Relaxed structures: Pmc21 InGaN2(100) [wurtzite (11-20)] on Pm-3m CsBr(110)

3 cells of InGaN2(100) on 4 of CsBr(110), with [010] along [1-10]; the film is strained by +4.5% and +3.3% in the plane and −2.3% along its normal. The learned potential PET-MAD placed the film on the substrate, for up to three pairs of terminations. DFT then relaxed up to 6 Å on each side of the interface, with the rest of the substrate held and the rest of the film rigid, and the same atoms of each slab alone.

The interface (24 Br, 24 Cs, 42 Ga, 42 In and 84 N atoms), relaxed in r2SCAN+rVV10:
216
Lattice="0 6.04 0 -17.0836 0 0 0 0 53.76" pbc="T T F"
Cs -12.812 3.019 7.397
Cs -8.541 3.019 7.397
Cs -4.271 3.019 7.397
Cs 0 3.019 7.397
Br -14.949 6.035 7.384
Br -10.678 6.035 7.384
Br -6.407 6.035 7.384
Br -2.136 6.035 7.384
Cs -17.073 0.009 10.407
Cs -12.802 0.009 10.407
Cs -8.531 0.009 10.407
Cs -4.26 0.009 10.407
Br -14.957 3.018 10.401
Br -10.686 3.018 10.401
Br -6.415 3.018 10.401
Br -2.144 3.018 10.401
Br -14.948 0 13.437
Br -10.677 0 13.437
Br -6.406 0 13.437
Br -2.135 0 13.437
Cs -12.813 3.02 13.437
Cs -8.542 3.02 13.437
Cs -4.271 3.02 13.437
Cs 0 3.02 13.437
Cs -12.813 0 16.457
Cs -8.542 0 16.457
Cs -4.271 0 16.457
Cs 0 0 16.457
Br -14.948 3.02 16.457
Br -10.677 3.02 16.457
Br -6.406 3.02 16.457
Br -2.135 3.02 16.457
Cs -0.013 2.942 19.441
Cs -12.836 2.967 19.446
Cs -8.553 3.113 19.439
Cs -4.295 3.087 19.444
Br -10.668 0.005 19.504
Br -2.125 0.008 19.502
Br -6.388 0.135 19.535
Br -14.93 5.921 19.541
Br -10.7 2.96 22.349
Br -2.168 3.105 22.347
Br -15.07 2.543 22.492
Br -6.528 3.529 22.486
Cs -12.65 0.044 22.606
Cs -8.409 0.357 22.648
Cs -16.965 5.724 22.642
Cs -4.113 6.026 22.599
N -6.742 1.875 25.288
N -0.969 1.896 25.287
N -12.435 1.953 25.291
In -15.992 2.231 25.261
In -10.378 2.299 25.302
In -1.835 3.798 25.307
In -7.452 3.863 25.265
N -3.892 4.146 25.291
N -15.286 4.223 25.287
N -9.513 4.203 25.286
In -4.705 2.226 25.416
In -13.25 3.872 25.422
N -9.405 0.927 26.734
N -0.864 5.174 26.736
N -15.083 0.918 26.759
Ga -7.389 0.94 26.819
N -3.684 0.881 26.768
Ga -1.657 0.945 26.802
Ga -13.073 0.974 26.822
Ga -4.532 5.126 26.821
Ga -15.932 5.159 26.818
N -12.226 5.219 26.769
Ga -10.198 5.155 26.802
N -6.541 5.18 26.758
In -15.935 2.031 28.448
In -10.233 2.03 28.45
In -7.393 4.069 28.448
N -6.778 1.937 28.476
N -1.084 1.937 28.476
N -12.47 1.952 28.483
In -4.541 2.019 28.472
In -13.083 4.082 28.474
N -3.929 4.149 28.483
In -1.692 4.071 28.451
N -15.32 4.164 28.476
N -9.626 4.164 28.476
N -15.096 0.874 30.086
N -9.402 0.874 30.086
N -3.707 0.874 30.086
Ga -13.089 0.987 30.086
Ga -7.395 0.987 30.086
Ga -1.7 0.987 30.086
Ga -15.936 5.115 30.086
Ga -10.241 5.115 30.086
Ga -4.547 5.115 30.086
N -12.249 5.227 30.086
N -6.554 5.227 30.086
N -0.86 5.227 30.086
In -15.944 2.016 31.719
N -12.483 1.964 31.718
In -10.249 2.016 31.719
N -6.789 1.964 31.718
In -4.555 2.016 31.719
N -1.094 1.964 31.718
N -15.332 4.139 31.718
In -13.098 4.086 31.718
N -9.637 4.139 31.718
In -7.403 4.086 31.718
N -3.943 4.139 31.718
In -1.708 4.086 31.718
N -15.096 0.874 33.351
N -9.402 0.874 33.351
N -3.707 0.874 33.351
Ga -13.089 0.987 33.351
Ga -7.395 0.987 33.351
Ga -1.7 0.987 33.351
Ga -15.936 5.115 33.351
Ga -10.241 5.115 33.351
Ga -4.547 5.115 33.351
N -12.249 5.227 33.351
N -6.554 5.227 33.351
N -0.86 5.227 33.351
In -15.944 2.016 34.985
N -12.483 1.964 34.984
In -10.249 2.016 34.985
N -6.789 1.964 34.984
In -4.555 2.016 34.985
N -1.094 1.964 34.984
N -15.332 4.139 34.984
In -13.098 4.086 34.984
N -9.637 4.139 34.984
In -7.403 4.086 34.984
N -3.943 4.139 34.984
In -1.708 4.086 34.984
N -15.096 0.874 36.617
N -9.402 0.874 36.617
N -3.707 0.874 36.617
Ga -13.089 0.987 36.617
Ga -7.395 0.987 36.617
Ga -1.7 0.987 36.617
Ga -15.936 5.115 36.617
Ga -10.241 5.115 36.617
Ga -4.547 5.115 36.617
N -12.249 5.227 36.617
N -6.554 5.227 36.617
N -0.86 5.227 36.617
N -12.483 1.964 38.249
N -6.789 1.964 38.249
N -1.094 1.964 38.249
N -15.332 4.139 38.249
In -13.098 4.086 38.249
N -9.637 4.139 38.249
In -7.403 4.086 38.249
N -3.943 4.139 38.249
In -1.708 4.086 38.249
In -15.944 2.016 38.25
In -10.249 2.016 38.25
In -4.555 2.016 38.25
N -15.096 0.874 39.882
N -9.402 0.874 39.882
N -3.707 0.874 39.882
Ga -13.089 0.987 39.882
Ga -7.395 0.987 39.882
Ga -1.7 0.987 39.882
Ga -15.936 5.115 39.882
Ga -10.241 5.115 39.882
Ga -4.547 5.115 39.882
N -12.249 5.227 39.882
N -6.554 5.227 39.882
N -0.86 5.227 39.882
In -15.944 2.016 41.516
N -12.483 1.964 41.515
In -10.249 2.016 41.516
N -6.789 1.964 41.515
In -4.555 2.016 41.516
N -1.094 1.964 41.515
N -15.332 4.139 41.515
In -13.098 4.086 41.515
N -9.637 4.139 41.515
In -7.403 4.086 41.515
N -3.943 4.139 41.515
In -1.708 4.086 41.515
Ga -13.096 0.975 43.106
Ga -7.402 0.975 43.106
Ga -1.707 0.975 43.106
Ga -15.945 5.128 43.106
Ga -10.251 5.128 43.106
Ga -4.556 5.128 43.106
N -15.107 0.89 43.157
N -9.412 0.89 43.157
N -3.718 0.89 43.157
N -12.261 5.211 43.157
N -6.566 5.211 43.157
N -0.872 5.211 43.157
N -12.451 1.966 44.757
N -6.756 1.966 44.757
N -1.062 1.966 44.757
N -15.3 4.137 44.757
N -9.605 4.137 44.757
N -3.911 4.137 44.757
In -15.915 2.055 44.864
In -10.22 2.055 44.864
In -4.526 2.055 44.864
In -13.069 4.045 44.863
In -7.375 4.045 44.863
In -1.68 4.045 44.863
Ga -13.172 0.747 46.086
Ga -7.477 0.747 46.086
Ga -1.783 0.747 46.086
Ga -16.021 5.354 46.087
Ga -10.326 5.354 46.087
Ga -4.632 5.354 46.087
N -14.997 0.838 46.375
N -9.303 0.838 46.375
N -3.608 0.838 46.375
N -12.152 5.26 46.374
N -6.458 5.26 46.374
N -0.763 5.26 46.374

The strained slab of Pmc21 InGaN2(100) [wurtzite (11-20)] alone (42 Ga, 42 In and 84 N atoms), relaxed in r2SCAN+rVV10:
168
Lattice="0 6.04 0 -17.0836 0 0 0 0 34.56" pbc="T T F"
N -12.424 2.001 6.738
N -6.73 2.002 6.738
N -1.035 2.001 6.738
N -15.271 4.104 6.739
N -9.577 4.104 6.739
N -3.882 4.104 6.739
In -16.056 2.168 6.816
In -10.361 2.168 6.816
In -4.667 2.168 6.816
In -13.209 3.937 6.817
In -7.514 3.937 6.817
In -1.819 3.937 6.817
N -15.079 0.866 8.231
N -9.385 0.866 8.231
N -3.69 0.866 8.231
N -12.232 5.24 8.23
N -6.538 5.24 8.231
N -0.843 5.24 8.231
Ga -13.072 0.994 8.252
Ga -7.377 0.994 8.252
Ga -1.683 0.994 8.252
Ga -15.919 5.113 8.253
Ga -10.225 5.112 8.253
Ga -4.53 5.112 8.253
In -15.93 2.02 9.92
N -12.473 1.957 9.934
In -10.236 2.019 9.92
N -6.778 1.957 9.934
In -4.541 2.019 9.92
N -1.084 1.957 9.934
In -13.083 4.087 9.92
N -9.626 4.15 9.934
In -7.389 4.087 9.92
N -3.931 4.15 9.934
In -1.694 4.087 9.92
N -15.32 4.15 9.934
N -15.09 0.877 11.544
N -9.396 0.877 11.544
N -3.701 0.877 11.544
Ga -13.083 0.99 11.544
Ga -7.389 0.99 11.544
Ga -1.694 0.99 11.544
Ga -15.93 5.118 11.544
Ga -10.235 5.118 11.544
Ga -4.541 5.118 11.544
N -12.243 5.23 11.544
N -6.549 5.23 11.544
N -0.854 5.23 11.544
In -15.938 2.019 13.177
N -12.478 1.967 13.177
In -10.243 2.019 13.177
N -6.783 1.967 13.177
In -4.549 2.019 13.177
N -1.089 1.967 13.177
N -15.326 4.142 13.177
In -13.092 4.089 13.177
N -9.631 4.142 13.177
In -7.397 4.089 13.177
N -3.937 4.142 13.177
In -1.702 4.089 13.177
N -15.09 0.877 14.81
N -9.396 0.877 14.81
N -3.701 0.877 14.81
Ga -13.083 0.99 14.809
Ga -7.389 0.99 14.809
Ga -1.694 0.99 14.809
Ga -15.93 5.118 14.81
Ga -10.235 5.118 14.81
Ga -4.541 5.118 14.81
N -12.243 5.23 14.81
N -6.549 5.23 14.81
N -0.854 5.23 14.81
In -15.938 2.019 16.443
N -12.478 1.967 16.442
In -10.243 2.019 16.443
N -6.783 1.967 16.442
In -4.549 2.019 16.443
N -1.089 1.967 16.442
N -15.326 4.142 16.442
In -13.092 4.089 16.442
N -9.631 4.142 16.442
In -7.397 4.089 16.442
N -3.937 4.142 16.442
In -1.702 4.089 16.442
N -15.09 0.877 18.075
N -9.396 0.877 18.075
N -3.701 0.877 18.075
Ga -13.083 0.99 18.075
Ga -7.389 0.99 18.075
Ga -1.694 0.99 18.075
Ga -15.93 5.118 18.075
Ga -10.235 5.118 18.075
Ga -4.541 5.118 18.075
N -12.243 5.23 18.075
N -6.549 5.23 18.075
N -0.854 5.23 18.075
In -15.938 2.019 19.708
N -12.478 1.967 19.708
In -10.243 2.019 19.708
N -6.783 1.967 19.708
In -4.549 2.019 19.708
N -1.089 1.967 19.708
N -15.326 4.142 19.708
In -13.092 4.089 19.708
N -9.631 4.142 19.708
In -7.397 4.089 19.708
N -3.937 4.142 19.708
In -1.702 4.089 19.708
N -15.09 0.877 21.341
N -9.396 0.877 21.341
N -3.701 0.877 21.341
Ga -13.083 0.99 21.34
Ga -7.389 0.99 21.34
Ga -1.694 0.99 21.34
Ga -15.93 5.118 21.341
Ga -10.235 5.118 21.341
Ga -4.541 5.118 21.341
N -12.243 5.23 21.341
N -6.549 5.23 21.341
N -0.854 5.23 21.341
In -15.938 2.019 22.974
N -12.478 1.967 22.973
In -10.243 2.019 22.974
N -6.783 1.967 22.973
In -4.549 2.019 22.974
N -1.089 1.967 22.973
N -15.326 4.142 22.973
In -13.092 4.089 22.973
N -9.631 4.142 22.973
In -7.397 4.089 22.973
N -3.937 4.142 22.973
In -1.702 4.089 22.973
N -15.101 0.894 24.616
N -9.407 0.894 24.616
N -3.712 0.894 24.616
Ga -13.091 0.978 24.565
Ga -7.396 0.978 24.565
Ga -1.701 0.978 24.565
Ga -15.939 5.131 24.564
Ga -10.245 5.131 24.564
Ga -4.55 5.131 24.564
N -12.255 5.214 24.615
N -6.56 5.214 24.615
N -0.866 5.214 24.615
N -12.445 1.969 26.216
N -6.751 1.969 26.216
N -1.056 1.969 26.216
N -15.294 4.14 26.215
N -9.6 4.14 26.215
N -3.905 4.14 26.215
In -15.909 2.058 26.322
In -10.214 2.058 26.322
In -4.52 2.058 26.322
In -13.063 4.048 26.321
In -7.369 4.048 26.321
In -1.674 4.048 26.321
Ga -13.166 0.75 27.544
Ga -7.471 0.75 27.544
Ga -1.777 0.75 27.544
Ga -16.015 5.357 27.545
Ga -10.32 5.357 27.545
Ga -4.626 5.357 27.545
N -14.992 0.841 27.833
N -9.297 0.841 27.833
N -3.602 0.841 27.833
N -12.146 5.263 27.833
N -6.452 5.263 27.833
N -0.757 5.263 27.833

The interface (24 Br, 24 Cs, 42 Ga, 42 In and 84 N atoms), relaxed in r2SCAN+rVV10:
216
Lattice="0 6.04 0 -17.0836 0 0 0 0 53.76" pbc="T T F"
Cs -12.812 3.019 7.236
Cs -8.541 3.019 7.236
Cs -4.271 3.019 7.236
Cs 0 3.019 7.236
Br -14.949 6.035 7.223
Br -10.678 6.035 7.223
Br -6.407 6.035 7.223
Br -2.136 6.035 7.223
Cs -17.073 0.009 10.247
Cs -12.802 0.009 10.247
Cs -8.531 0.009 10.247
Cs -4.26 0.009 10.247
Br -14.957 3.018 10.241
Br -10.686 3.018 10.241
Br -6.415 3.018 10.241
Br -2.144 3.018 10.241
Br -14.948 0 13.276
Br -10.677 0 13.276
Br -6.406 0 13.276
Br -2.135 0 13.276
Cs -12.813 3.02 13.276
Cs -8.542 3.02 13.276
Cs -4.271 3.02 13.276
Cs 0 3.02 13.276
Cs -12.813 0 16.296
Cs -8.542 0 16.296
Cs -4.271 0 16.296
Cs 0 0 16.296
Br -14.948 3.02 16.296
Br -10.677 3.02 16.296
Br -6.406 3.02 16.296
Br -2.135 3.02 16.296
Br -14.95 0.045 19.294
Br -2.148 0.039 19.289
Cs -8.625 2.981 19.32
Cs -4.2 3.042 19.287
Br -10.668 6.019 19.302
Cs -12.85 3.027 19.394
Cs -17.059 3.075 19.374
Br -6.405 6.022 19.484
Cs -17.06 0.118 22.285
Br -10.66 2.958 22.338
Br -2.195 3.118 22.345
Cs -12.832 6 22.325
Cs -4.15 0.131 22.37
Br -15.008 3.21 22.437
Cs -8.633 5.907 22.386
Br -6.528 2.518 23.549
N -14.717 0.939 25.404
N -9.033 0.939 25.399
N -3.345 0.957 25.422
N -11.89 5.426 25.404
N -0.485 5.441 25.398
N -6.182 5.481 25.406
Ga -7.141 1.077 25.533
Ga -1.522 0.923 25.735
Ga -15.735 5.453 25.725
Ga -12.897 0.914 25.77
Ga -10.062 5.485 25.762
Ga -4.38 5.485 25.787
In -15.642 2.178 26.906
In -9.916 2.183 26.898
In -4.29 2.201 26.915
In -12.79 4.195 26.922
In -1.41 4.206 26.907
In -7.101 4.256 26.887
N -0.774 2.131 27.043
N -12.157 2.127 27.06
N -6.497 2.159 27.056
N -15.015 4.253 27.051
N -9.326 4.263 27.056
N -3.619 4.265 27.067
N -14.822 1.032 28.627
N -9.131 1.035 28.632
N -3.433 1.04 28.626
N -11.976 5.363 28.629
N -6.28 5.375 28.632
N -0.586 5.364 28.623
Ga -12.809 1.123 28.693
Ga -7.115 1.14 28.653
Ga -1.429 1.126 28.685
Ga -15.662 5.271 28.685
Ga -9.959 5.275 28.689
Ga -4.279 5.28 28.698
N -12.193 2.112 30.272
N -6.498 2.112 30.272
N -0.803 2.112 30.272
In -15.653 2.165 30.272
In -9.958 2.165 30.272
In -4.264 2.165 30.272
In -12.806 4.235 30.271
In -7.112 4.235 30.271
In -1.417 4.235 30.271
N -15.041 4.288 30.271
N -9.346 4.288 30.271
N -3.652 4.288 30.271
N -14.805 1.023 31.904
N -9.111 1.023 31.904
N -3.416 1.023 31.904
Ga -12.798 1.136 31.904
Ga -7.104 1.136 31.904
Ga -1.409 1.136 31.904
Ga -15.645 5.263 31.904
Ga -9.95 5.263 31.904
Ga -4.256 5.263 31.904
N -11.958 5.376 31.904
N -6.264 5.376 31.904
N -0.569 5.376 31.904
N -12.193 2.112 33.537
N -6.498 2.112 33.537
N -0.803 2.112 33.537
In -15.653 2.165 33.538
In -9.958 2.165 33.538
In -4.264 2.165 33.538
In -12.806 4.235 33.537
In -7.112 4.235 33.537
In -1.417 4.235 33.537
N -15.041 4.288 33.537
N -9.346 4.288 33.537
N -3.652 4.288 33.537
N -14.805 1.023 35.17
N -9.111 1.023 35.17
N -3.416 1.023 35.17
Ga -12.798 1.136 35.17
Ga -7.104 1.136 35.17
Ga -1.409 1.136 35.17
Ga -15.645 5.263 35.17
Ga -9.95 5.263 35.17
Ga -4.256 5.263 35.17
N -11.958 5.376 35.17
N -6.264 5.376 35.17
N -0.569 5.376 35.17
N -12.193 2.112 36.803
N -6.498 2.112 36.803
N -0.803 2.112 36.803
In -15.653 2.165 36.803
In -9.958 2.165 36.803
In -4.264 2.165 36.803
In -12.806 4.235 36.803
In -7.112 4.235 36.803
In -1.417 4.235 36.803
N -15.041 4.288 36.803
N -9.346 4.288 36.803
N -3.652 4.288 36.803
N -14.805 1.023 38.435
N -9.111 1.023 38.435
N -3.416 1.023 38.435
Ga -12.798 1.136 38.435
Ga -7.104 1.136 38.435
Ga -1.409 1.136 38.435
Ga -15.645 5.263 38.436
Ga -9.95 5.263 38.436
Ga -4.256 5.263 38.436
N -11.958 5.376 38.436
N -6.264 5.376 38.436
N -0.569 5.376 38.436
N -12.193 2.112 40.068
N -6.498 2.112 40.068
N -0.803 2.112 40.068
In -15.653 2.165 40.069
In -9.958 2.165 40.069
In -4.264 2.165 40.069
In -12.806 4.235 40.068
In -7.112 4.235 40.068
In -1.417 4.235 40.068
N -15.041 4.288 40.068
N -9.346 4.288 40.068
N -3.652 4.288 40.068
N -14.805 1.023 41.701
N -9.111 1.023 41.701
N -3.416 1.023 41.701
Ga -12.798 1.136 41.701
Ga -7.104 1.136 41.701
Ga -1.409 1.136 41.701
Ga -15.645 5.263 41.701
Ga -9.95 5.263 41.701
Ga -4.256 5.263 41.701
N -11.958 5.376 41.701
N -6.264 5.376 41.701
N -0.569 5.376 41.701
N -12.191 2.105 43.321
N -6.497 2.105 43.321
N -0.802 2.105 43.321
In -15.649 2.164 43.318
In -9.954 2.164 43.318
In -4.26 2.164 43.318
In -12.802 4.233 43.315
In -7.107 4.233 43.315
In -1.413 4.233 43.315
N -15.039 4.292 43.319
N -9.344 4.292 43.319
N -3.65 4.292 43.319
N -14.799 1.014 45.016
N -9.104 1.014 45.016
N -3.41 1.014 45.016
Ga -12.79 1.133 44.998
Ga -7.095 1.133 44.998
Ga -1.401 1.133 44.998
Ga -15.636 5.26 44.996
Ga -9.941 5.26 44.996
Ga -4.246 5.26 44.996
N -11.95 5.38 45.014
N -6.255 5.38 45.014
N -0.561 5.38 45.014
In -15.772 2.326 46.417
In -10.078 2.326 46.417
In -4.383 2.326 46.417
In -12.926 4.066 46.409
In -7.231 4.066 46.409
In -1.537 4.066 46.409
N -12.133 2.136 46.517
N -6.439 2.136 46.517
N -0.744 2.136 46.517
N -14.981 4.255 46.515
N -9.287 4.255 46.515
N -3.592 4.255 46.515

The strained slab of Pmc21 InGaN2(100) [wurtzite (11-20)] alone (42 Ga, 42 In and 84 N atoms), relaxed in r2SCAN+rVV10:
168
Lattice="0 6.04 0 -17.0836 0 0 0 0 34.56" pbc="T T F"
N -14.733 0.998 6.731
N -9.038 0.998 6.731
N -3.344 0.998 6.731
N -11.885 5.415 6.731
N -6.191 5.415 6.731
N -0.496 5.415 6.731
Ga -12.909 0.899 7.022
Ga -7.214 0.899 7.022
Ga -1.52 0.899 7.022
Ga -15.756 5.514 7.022
Ga -10.061 5.513 7.022
Ga -4.367 5.513 7.022
In -15.643 2.211 8.242
In -9.948 2.211 8.242
In -4.253 2.211 8.242
In -12.795 4.202 8.242
In -7.101 4.202 8.242
In -1.406 4.202 8.242
N -12.17 2.122 8.349
N -6.476 2.121 8.349
N -0.781 2.122 8.349
N -15.018 4.292 8.349
N -9.323 4.292 8.35
N -3.628 4.292 8.35
N -14.824 1.045 9.949
N -9.129 1.045 9.949
N -3.435 1.045 9.949
N -11.977 5.368 9.949
N -6.282 5.368 9.949
N -0.588 5.368 9.949
Ga -12.814 1.13 9.995
Ga -7.12 1.13 9.995
Ga -1.425 1.13 9.995
Ga -15.662 5.284 9.994
Ga -9.967 5.284 9.994
Ga -4.273 5.284 9.994
N -12.202 2.119 11.588
N -6.507 2.119 11.588
N -0.813 2.119 11.588
In -15.662 2.172 11.588
In -9.967 2.172 11.588
In -4.273 2.172 11.588
In -12.816 4.241 11.588
In -7.121 4.241 11.588
In -1.427 4.241 11.588
N -15.05 4.295 11.588
N -9.355 4.295 11.588
N -3.661 4.295 11.588
N -14.814 1.03 13.22
N -9.12 1.03 13.22
N -3.425 1.03 13.22
Ga -12.807 1.143 13.22
Ga -7.113 1.143 13.22
Ga -1.418 1.143 13.22
Ga -15.654 5.27 13.221
Ga -9.96 5.27 13.221
Ga -4.265 5.27 13.221
N -11.967 5.383 13.221
N -6.273 5.383 13.221
N -0.578 5.383 13.221
N -12.202 2.119 14.853
N -6.507 2.119 14.853
N -0.813 2.119 14.853
In -15.662 2.172 14.854
In -9.967 2.172 14.854
In -4.273 2.172 14.854
In -12.816 4.241 14.853
In -7.121 4.241 14.853
In -1.427 4.241 14.853
N -15.05 4.295 14.853
N -9.355 4.295 14.853
N -3.661 4.295 14.853
N -14.814 1.03 16.486
N -9.12 1.03 16.486
N -3.425 1.03 16.486
Ga -12.807 1.143 16.486
Ga -7.113 1.143 16.486
Ga -1.418 1.143 16.486
Ga -15.654 5.27 16.486
Ga -9.96 5.27 16.486
Ga -4.265 5.27 16.486
N -11.967 5.383 16.486
N -6.273 5.383 16.486
N -0.578 5.383 16.486
N -12.202 2.119 18.119
N -6.507 2.119 18.119
N -0.813 2.119 18.119
In -15.662 2.172 18.119
In -9.967 2.172 18.119
In -4.273 2.172 18.119
In -12.816 4.241 18.119
In -7.121 4.241 18.119
In -1.427 4.241 18.119
N -15.05 4.295 18.119
N -9.355 4.295 18.119
N -3.661 4.295 18.119
N -14.814 1.03 19.752
N -9.12 1.03 19.752
N -3.425 1.03 19.752
Ga -12.807 1.143 19.751
Ga -7.113 1.143 19.751
Ga -1.418 1.143 19.751
Ga -15.654 5.27 19.752
Ga -9.96 5.27 19.752
Ga -4.265 5.27 19.752
N -11.967 5.383 19.752
N -6.273 5.383 19.752
N -0.578 5.383 19.752
N -12.202 2.119 21.384
N -6.507 2.119 21.384
N -0.813 2.119 21.384
In -15.662 2.172 21.385
In -9.967 2.172 21.385
In -4.273 2.172 21.385
In -12.816 4.241 21.384
In -7.121 4.241 21.384
In -1.427 4.241 21.384
N -15.05 4.295 21.384
N -9.355 4.295 21.384
N -3.661 4.295 21.384
N -14.814 1.03 23.017
N -9.12 1.03 23.017
N -3.425 1.03 23.017
Ga -12.807 1.143 23.017
Ga -7.113 1.143 23.017
Ga -1.418 1.143 23.017
Ga -15.654 5.27 23.017
Ga -9.96 5.27 23.017
Ga -4.265 5.27 23.017
N -11.967 5.383 23.017
N -6.273 5.383 23.017
N -0.578 5.383 23.017
N -12.201 2.112 24.637
N -6.506 2.112 24.637
N -0.812 2.112 24.637
In -15.658 2.17 24.634
In -9.964 2.17 24.634
In -4.269 2.17 24.634
In -12.811 4.24 24.631
In -7.116 4.24 24.631
In -1.422 4.24 24.631
N -15.048 4.299 24.635
N -9.354 4.299 24.635
N -3.659 4.299 24.635
N -14.808 1.021 26.332
N -9.113 1.021 26.332
N -3.419 1.021 26.332
Ga -12.799 1.14 26.315
Ga -7.105 1.14 26.315
Ga -1.41 1.14 26.315
Ga -15.645 5.267 26.313
Ga -9.95 5.267 26.313
Ga -4.256 5.267 26.313
N -11.959 5.387 26.33
N -6.265 5.387 26.33
N -0.57 5.387 26.33
In -15.781 2.332 27.733
In -10.087 2.332 27.733
In -4.393 2.332 27.733
In -12.935 4.073 27.725
In -7.241 4.073 27.725
In -1.546 4.073 27.725
N -12.142 2.143 27.833
N -6.448 2.143 27.833
N -0.753 2.143 27.833
N -14.991 4.262 27.831
N -9.296 4.262 27.831
N -3.602 4.262 27.831
